Relaxed crystal structures

SrTe2 (I4/mcm), relaxed in r2SCAN+U+rVV10:
{"group": "I4/mcm", "cell": {"a": 7.025, "c": 8.377}, "sites": [["Sr", "4a", 0, 0, 0.25], ["Te", "8h", 0.1403, 0.6403, 0]]}

BP (F-43m), relaxed in r2SCAN+U+rVV10:
{"group": "F-43m", "cell": {"a": 4.531}, "sites": [["B", "4a", 0, 0, 0], ["P", "4c", 0.25, 0.25, 0.25]]}

ZrS3 (P21/m), relaxed in r2SCAN+U+rVV10:
{"group": "P2_1/m", "cell": {"a": 5.147, "b": 3.637, "c": 9.014, "beta": 97.38}, "sites": [["Zr", "2e", 0.2153, 0.25, 0.3453], ["S", "2e", 0.0274, 0.25, 0.8285], ["S", "2e", 0.626, 0.25, 0.8317], ["S", "2e", 0.7375, 0.25, 0.4456]]}

SrTe2 (Pa-3), relaxed in r2SCAN+U+rVV10:
{"group": "Pa-3", "cell": {"a": 7.852}, "sites": [["Sr", "4a", 0, 0, 0], ["Te", "8c", 0.3982, 0.3982, 0.3982]]}
